Relaxed surfaces of CaRhO3 (C2/m)

Miller indices refer to the conventional cell with roughly a = 5.4 Å, b = 9.4 Å, c = 5.5 Å, beta = 112.5°. A slab's termination, or an adsorbate's site, needn't be the most stable one. Unless it was free, the lattice is the bulk crystal's, which may come from another functional.

A (131) slab (10 Ca, 30 O and 10 Rh atoms, net moment 10 μB), relaxed in r2SCAN:
50
Lattice="7.1868 0 0 -3.2237 8.5678 0 0 0 24.4555" pbc="T T F"
O 2.768 5.875 7.405
Ca 3.107 3.591 7.559
O 4.026 8.318 7.589
O -0.85 7.303 7.743
Rh 1.767 0.662 7.836
O 1.176 2.431 7.792
O 3.693 1.287 7.908
Rh 4.532 6.404 7.865
Ca 1.845 7.941 7.94
O 5.135 4.524 8.008
O 1.963 0.691 9.764
O 3.234 3.369 9.827
O 4.465 6.161 9.785
Rh 5.08 4.211 9.936
Rh 3.833 1.41 9.956
O 5.625 2.314 9.962
Ca -0.595 7.001 9.964
Ca 0.987 2.838 10.119
O 1.348 8.086 10.159
O -0.187 4.799 10.256
O 5.116 4.356 11.947
O 3.659 1.172 11.972
Ca 5.671 2.134 12.228
Ca 4.059 6.418 12.228
O -0.731 6.921 12.205
Rh 1.121 7.859 12.195
Rh -0.19 4.976 12.26
O 1.662 5.914 12.25
O 0.496 3.096 12.484
O 3.002 8.48 12.509
O 1.118 8.036 14.2
Ca 3.168 1.429 14.337
O -0.417 4.749 14.297
Rh 6.262 0.057 14.519
O 5.717 1.953 14.493
Rh 0.322 2.857 14.5
Ca 1.527 5.834 14.492
O 0.921 0.899 14.629
O 2.192 3.576 14.692
O 3.653 6.674 14.671
O 2.983 8.311 16.447
O 0.462 2.981 16.548
Ca -0.913 4.894 16.515
Rh 2.388 3.605 16.62
Rh 3.587 6.431 16.59
O 2.98 1.836 16.664
O 1.781 5.532 16.713
Ca 1.048 0.677 16.896
O 4.092 4.517 16.867
O -1.836 6.96 17.051

A (111) slab (8 Ca, 24 O and 8 Rh atoms, net moment 8 μB), relaxed in r2SCAN:
40
Lattice="5.2929 0 0 -1.4746 8.3198 0 0 0 26.6057" pbc="T T F"
O 3.093 4.214 7.81
O -0.997 7.762 7.758
Rh 3.513 6.197 8.113
Ca 0.9 4.436 8.17
O 1.74 6.63 8.162
Ca 4.08 0.554 8.873
O -0.162 2.622 8.965
O -0.788 5.375 9.491
Rh 3.501 3.618 9.673
O 2.512 1.874 9.839
O 1.71 4.222 10.38
Rh 0.774 2.424 10.737
O -0.074 0.64 10.97
O 4.454 3.37 11.418
Ca 0.273 5.461 11.612
Ca 3.332 1.477 11.958
O 0.818 7.66 12.088
O 1.296 1.978 12.715
Rh 0.567 0.092 12.798
O 3.42 6.674 12.772
O 4.192 0.616 13.834
Rh 1.752 7.198 13.808
O 1.023 5.312 13.891
O 0.026 7.949 14.517
Ca -1.013 5.813 14.647
Ca 2.046 1.828 14.994
O 3.158 3.92 15.188
O 2.393 6.65 15.636
Rh 1.545 4.866 15.868
O 0.609 3.068 16.225
O -0.193 5.416 16.767
Rh 4.111 3.672 16.933
O 3.107 1.915 17.114
O 2.481 4.668 17.641
Ca 3.532 6.736 17.732
O 0.579 0.66 18.443
Ca 1.419 2.853 18.436
Rh 4.099 1.093 18.493
O 4.519 3.076 18.795
O 1.842 7.847 18.848
